Relaxed structures from a DFT study of Co23B6 (Fm-3m)

They can include metastable forms and reference structures, such as a clean host or a free molecule. Learned potentials proposed many of the starting structures, and made any amorphous part.

A crystal (Co23B6, net moment 27.9 μB), relaxed in rev-vdW-DF2:
{"group": "Fm-3m", "cell": {"a": 10.357}, "sites": [["B", "24e", 0, 0, 0.2233], ["Co", "4b", 0, 0, 0.5], ["Co", "8c", 0.25, 0.25, 0.25], ["Co", "32f", 0.12, 0.12, 0.12], ["Co", "48i", 0, 0.1688, 0.3312]]}
